Relaxed structures: Fm-3m Pt(111) on P63mc CdS(0001)A

9 cells of Pt(111) on 4 of CdS(0001)A, with [1-10] along [11-20]; the film is strained by −0.6% and −0.6% in the plane and +1.0% along its normal. The learned potential PET-MAD placed the film on the substrate, for up to three pairs of terminations. DFT then relaxed up to 6 Å on each side of the interface, with the rest of the substrate held and the rest of the film rigid, and the same atoms of each slab alone.

The strained slab of Fm-3m Pt(111) alone (Pt54), relaxed in r2SCAN+rVV10:
54
Lattice="8.2985 0 0 -4.1492 7.1867 0 0 0 25.6" pbc="T T F"
Pt 1.829 0.534 7.1
Pt 4.596 0.534 7.1
Pt 7.362 0.534 7.1
Pt 0.446 2.929 7.1
Pt 3.212 2.929 7.1
Pt 5.979 2.929 7.1
Pt -0.937 5.325 7.1
Pt 1.829 5.325 7.1
Pt 4.596 5.325 7.1
Pt -0.849 2.079 9.407
Pt 1.917 2.079 9.407
Pt 4.683 2.079 9.407
Pt -2.232 4.475 9.407
Pt 0.534 4.475 9.407
Pt 3.3 4.475 9.407
Pt -3.615 6.87 9.407
Pt -0.849 6.87 9.407
Pt 1.917 6.87 9.407
Pt 0.609 1.237 11.67
Pt 3.376 1.237 11.67
Pt 6.142 1.237 11.67
Pt -0.774 3.632 11.67
Pt 1.993 3.632 11.67
Pt 4.759 3.632 11.67
Pt -2.157 6.028 11.67
Pt 0.609 6.028 11.67
Pt 3.376 6.028 11.67
Pt 2.085 0.385 13.935
Pt 4.851 0.385 13.935
Pt 7.617 0.385 13.935
Pt 0.702 2.78 13.935
Pt 3.468 2.78 13.935
Pt 6.234 2.78 13.935
Pt -0.681 5.176 13.935
Pt 2.085 5.176 13.935
Pt 4.851 5.176 13.935
Pt -0.681 1.981 16.206
Pt 2.086 1.981 16.206
Pt 4.852 1.981 16.206
Pt -2.064 4.377 16.206
Pt 0.702 4.377 16.206
Pt 3.469 4.377 16.206
Pt -3.447 6.773 16.206
Pt -0.681 6.773 16.206
Pt 2.086 6.773 16.206
Pt 0.703 1.187 18.516
Pt 3.469 1.187 18.516
Pt 6.235 1.187 18.516
Pt -0.68 3.582 18.516
Pt 2.086 3.582 18.516
Pt 4.852 3.582 18.516
Pt -2.063 5.978 18.516
Pt 0.703 5.978 18.516
Pt 3.469 5.978 18.516

The interface (Cd28Pt54S28), relaxed in r2SCAN+rVV10:
110
Lattice="8.2985 0 0 -4.1492 7.1867 0 0 0 50.4" pbc="T T F"
Cd -0.048 2.397 7.348
S 4.141 4.8 8.291
S 1.915 1.289 8.647
S 6.325 1.284 8.639
S -0.015 4.652 8.641
Cd 4.113 2.538 9.307
Cd 2.184 5.932 9.31
Cd -2.212 5.951 9.32
Cd -0.032 2.423 10.049
S 4.15 2.393 11.917
S -2.072 5.99 11.925
S 2.072 5.99 11.922
S 0.003 2.391 12.42
Cd 2.075 1.198 12.842
Cd 6.224 1.198 12.842
Cd 0 4.791 12.842
Cd 4.149 4.791 12.842
S 2.075 1.198 15.383
S 6.224 1.198 15.383
S 0 4.791 15.383
S 4.149 4.791 15.383
Cd 0 2.396 16.223
Cd 4.149 2.396 16.223
Cd -2.075 5.989 16.223
Cd 2.075 5.989 16.223
S 0 2.396 18.763
S 4.149 2.396 18.763
S -2.075 5.989 18.763
S 2.075 5.989 18.763
Cd 2.075 1.198 19.603
Cd 6.224 1.198 19.603
Cd 0 4.791 19.603
Cd 4.149 4.791 19.603
S 2.075 1.198 22.144
S 6.224 1.198 22.144
S 0 4.791 22.144
S 4.149 4.791 22.144
Cd 0 2.396 22.984
Cd 4.149 2.396 22.984
Cd -2.075 5.989 22.984
Cd 2.075 5.989 22.984
S -0.079 2.442 25.533
S 4.168 2.58 25.502
S -2.222 5.889 25.503
S 1.956 6.057 25.517
Cd 2.084 1.198 25.893
Cd 6.125 1.249 26.398
Cd -0.096 4.851 26.398
Cd 3.902 4.938 26.629
S 2.544 0.941 28.316
S 6.748 0.696 28.893
S 0.711 4.607 28.891
S 4.546 4.579 29.048
Cd 4.549 2.014 29.33
Cd 0.557 2.087 29.341
Cd -1.527 5.857 29.333
Pt 6.536 0.251 31.238
Pt 0.985 5.009 31.237
Pt 3.77 5.021 31.252
Pt 1.004 0.226 31.645
Pt 2.389 2.626 31.645
Pt 3.772 0.228 31.655
Pt -0.415 2.645 31.799
Pt 5.144 2.626 31.856
Pt -1.769 5.025 31.856
Pt 2.366 5.828 33.462
Pt -0.435 1.012 33.94
Pt 0.988 3.475 33.942
Pt 2.354 1.044 33.978
Pt 5.15 0.997 33.991
Pt 3.701 3.483 33.965
Pt -3.233 5.845 33.965
Pt -0.356 5.834 33.991
Pt -1.793 3.439 34.07
Pt 0.946 1.856 36.235
Pt 3.716 1.859 36.237
Pt 2.329 4.28 36.181
Pt 5.08 4.261 36.243
Pt -1.821 6.643 36.237
Pt 0.976 6.63 36.212
Pt 3.687 6.633 36.18
Pt 6.484 1.844 36.264
Pt -0.423 4.253 36.264
Pt 0.913 0.279 38.495
Pt 3.679 0.279 38.495
Pt 6.445 0.279 38.495
Pt -0.47 2.674 38.495
Pt 2.296 2.674 38.495
Pt 5.062 2.674 38.495
Pt -1.853 5.07 38.495
Pt 0.913 5.07 38.495
Pt 3.679 5.07 38.495
Pt -0.47 1.078 40.766
Pt 2.296 1.078 40.766
Pt 5.063 1.078 40.766
Pt -1.853 3.473 40.766
Pt 0.913 3.473 40.766
Pt 3.679 3.473 40.766
Pt -3.236 5.869 40.766
Pt -0.47 5.869 40.766
Pt 2.296 5.869 40.766
Pt 0.91 1.879 43.076
Pt 3.676 1.879 43.076
Pt 6.442 1.879 43.076
Pt -0.473 4.274 43.076
Pt 2.293 4.274 43.076
Pt 5.059 4.274 43.076
Pt -1.856 6.67 43.076
Pt 0.91 6.67 43.076
Pt 3.676 6.67 43.076
